Relaxed crystal structures

MoFe6Al (P4/mmm), relaxed in r2SCAN:
{"group": "P4/mmm", "cell": {"a": 4.177, "c": 5.671}, "sites": [["Mo", "1a", 0, 0, 0], ["Al", "1d", 0.5, 0.5, 0.5], ["Fe", "1c", 0.5, 0.5, 0], ["Fe", "1b", 0, 0, 0.5], ["Fe", "4i", 0, 0.5, 0.2497]]}
